Relaxed structures from a DFT study of the aqueous cleavage of the Al-O bond of Al(OH)F(H2O)-OAl(OH)2(H2O) (a cluster model of Al2O3) by OH⁻; 3 further explicit waters, hydrolysis

They can include metastable forms and fragments. Learned potentials proposed many of the starting structures.

The reactants' complex (2 Al, 1 F, 14 H and 10 O atoms, charge -1, singlet), relaxed in B3LYP-D4 in a continuum of water:
27
pbc="F F F"
O 3.118 -1.334 0.795
Al 1.483 -1.349 0.18
O 0.365 -1.422 1.555
O 1.217 -2.572 -1.045
O 1.046 0.231 -0.613
Al -0.056 0.561 -1.998
O -0.935 -0.944 -2.195
O -1.133 1.886 -1.609
F 0.908 0.929 -3.362
O -2.558 1.189 0.652
O -0.473 1.015 2.492
O 1.387 2.276 1.006
O -2.106 -1.54 0.243
H 3.84 -1.395 0.155
H 0.507 -2.108 2.221
H 0.456 -2.359 -1.614
H -2.524 0.21 0.532
H -1.441 -1.094 -3.004
H -0.773 2.784 -1.592
H 0.731 1.907 1.661
H -2.078 1.526 -0.144
H -1.257 1.16 1.908
H -0.162 0.111 2.231
H 2.241 2.269 1.465
H 1.243 1.035 -0.04
H -1.287 -1.573 0.79
H -1.759 -1.399 -0.671

The products' complex (2 Al, 1 F, 14 H and 10 O atoms, charge -1, singlet), relaxed in B3LYP-D4 in a continuum of water:
27
pbc="F F F"
O -0.642 -1.299 0.965
Al -1.923 -0.334 0.056
O -2.97 -1.605 -0.523
O -2.6 0.803 1.212
O -1.153 0.547 -1.246
Al 2.139 1.091 0.402
O 2.758 0.003 -0.832
O 1.333 0.152 1.67
F 3.411 1.998 1.112
O 0.95 2.169 -0.328
O 0.766 -1.122 -2.321
O -0.953 3.005 1.513
O 0.398 -3.148 -0.587
H -0.261 -2.075 0.444
H -3.741 -1.361 -1.052
H -1.573 2.239 1.459
H -2.984 0.451 2.027
H 3.421 -0.65 -0.569
H 0.161 -0.735 1.285
H 1.115 0.611 2.493
H 1.25 2.833 -0.964
H 0.012 -0.549 -2.029
H 1.539 -0.728 -1.843
H -0.468 1.197 -0.972
H -0.248 2.772 0.867
H 0.531 -2.492 -1.327
H -0.267 -3.774 -0.911
